Relaxed surfaces of Ra2PLiN2O2 (Cmc21)

Miller indices refer to the conventional cell with roughly a = 5.8 Å, b = 11.6 Å, c = 7.9 Å. A slab's termination, or an adsorbate's site, needn't be the most stable one. Unless it was free, the lattice is the bulk crystal's, which may come from another functional.

A (010) slab (4 Li, 8 N, 8 O, 4 P and 8 Ra atoms), relaxed in r2SCAN+rVV10:
32
Lattice="5.6432 0 0 0 7.7949 0 0 0 25.7906" pbc="T T F"
Ra 0 4.237 7.972
Ra 2.822 7.252 8.578
N 2.822 4.448 8.663
O 1.557 2.121 8.932
O 4.086 2.121 8.932
N 0 6.77 9.126
Li 0 1.065 9.415
P 2.822 2.996 9.406
Li 2.822 5.061 10.605
P 0 6.802 10.743
N 2.822 3.128 11.023
O 1.276 5.997 11.342
O 4.367 5.997 11.342
N 0 0.482 11.399
Ra 0 3.235 11.669
Ra 2.822 0.574 12.197
Ra 2.822 4.471 13.594
Ra 0 7.133 14.122
O 1.276 2.1 14.449
O 4.367 2.1 14.449
N 0 4.379 14.392
N 2.822 7.026 14.767
P 0 2.905 15.047
Li 2.822 1.164 15.186
Li 0 4.962 16.376
P 2.822 6.893 16.385
N 0 2.872 16.664
O 1.557 6.018 16.858
O 4.086 6.018 16.858
N 2.822 0.55 17.127
Ra 2.822 3.355 17.213
Ra 0 0.339 17.818

A (130) slab (8 Li, 16 N, 16 O, 8 P and 16 Ra atoms), relaxed in r2SCAN+rVV10:
64
Lattice="7.7949 0 0 0 10.1891 0 0 0 30.4024" pbc="T T F"
Ra 3.07 6.9 8.303
Li 6.958 6.218 9.524
O 5.452 7.276 9.547
O 2.346 4.656 9.631
N 0.953 6.866 9.792
Ra 0.401 9.371 9.824
N 3.377 8.748 10.152
P 1.159 5.376 10.441
N 7.541 4.621 10.607
P 4.766 8.142 10.732
O 5.783 9.347 11.049
Ra 3.517 1.113 11.072
Ra 4.703 4.615 11.163
Li 2.526 7.528 11.659
O 1.823 5.581 11.889
N 4.6 7.197 12.028
N 1.015 0.378 12.095
Li 6.717 0.245 12.42
O 5.615 1.751 12.792
Ra 0.508 3.138 12.865
Ra 7.275 6.725 13.035
N 3.353 2.988 13.177
O 1.824 8.34 13.314
P 1.008 9.721 13.48
P 4.762 2.615 13.872
O 5.652 3.97 13.99
N 7.322 9.368 14.015
Ra 4.494 9.237 14.15
Ra 3.272 5.744 14.269
O 1.815 0.29 14.651
Li 2.657 2.054 14.882
N 0.739 5.102 15.13
N 4.637 1.836 15.272
Li 6.554 4.884 15.52
O 5.712 6.648 15.751
Ra 7.169 1.194 16.133
Ra 0.596 7.89 16.252
O 1.755 2.968 16.413
N 3.425 7.759 16.388
P 0.864 4.323 16.53
P 4.905 7.406 16.922
O 5.721 8.787 17.088
N 7.25 3.95 17.225
Ra 3.378 0.213 17.368
Ra 4.405 3.799 17.537
O 1.717 5.187 17.611
Li 2.82 6.693 17.982
N 4.913 6.56 18.307
N 0.703 9.93 18.374
O 5.721 1.356 18.514
Li 6.423 9.599 18.744
Ra 0.806 2.323 19.239
Ra 7.414 5.825 19.33
O 1.885 7.78 19.353
P 0.869 8.985 19.671
N 3.643 2.316 19.795
P 5.057 1.562 19.962
N 7.274 8.379 20.251
N 4.85 0.072 20.61
Ra 4.299 7.756 20.579
O 6.243 2.282 20.771
Li 3.061 0.72 20.878
O 1.554 9.851 20.856
Ra 6.967 0.038 22.099

A (010) slab (6 Li, 12 N, 12 O, 6 P and 12 Ra atoms), relaxed in r2SCAN+rVV10 with the first 18 atoms held:
48
Lattice="5.6432 0 0 0 7.7949 0 0 0 31.4621" pbc="T T F"
Ra 2.822 0.506 12.159
Ra 2.822 4.403 13.632
Ra 0 7.186 14.13
N 0 4.374 14.32
O 1.266 2.084 14.528
O 4.377 2.084 14.528
N 2.822 6.944 14.785
P 0 2.938 15.065
Li 2.822 1.135 15.229
Li 0 5.033 16.233
P 2.822 6.836 16.398
N 0 3.047 16.677
O 1.555 5.981 16.934
O 4.088 5.981 16.934
N 2.822 0.477 17.142
Ra 2.822 3.289 17.332
Ra 0 0.506 17.831
Ra 0 4.403 19.303
Ra 0 4.202 7.966
Ra 2.822 7.215 8.549
N 2.822 4.408 8.658
O 1.558 2.08 8.918
O 4.085 2.08 8.918
N 0 6.75 9.11
Li 0 1.037 9.404
P 2.822 2.954 9.397
Li 2.822 5.02 10.604
P 0 6.774 10.727
N 2.822 3.079 11.016
O 1.278 5.968 11.315
O 4.366 5.968 11.315
N 0 0.451 11.397
Ra 0 3.229 11.656
Ra 2.822 7.126 19.806
O 1.544 2.071 20.147
O 4.099 2.071 20.147
N 2.822 4.348 20.065
N 0 6.977 20.446
P 2.822 2.877 20.735
Li 0 1.122 20.858
Li 2.822 4.934 22.058
P 0 6.851 22.065
N 2.822 2.853 22.352
O 1.263 5.977 22.544
O 4.38 5.977 22.544
N 0 0.511 22.804
Ra 0 3.318 22.913
Ra 2.822 0.305 23.496
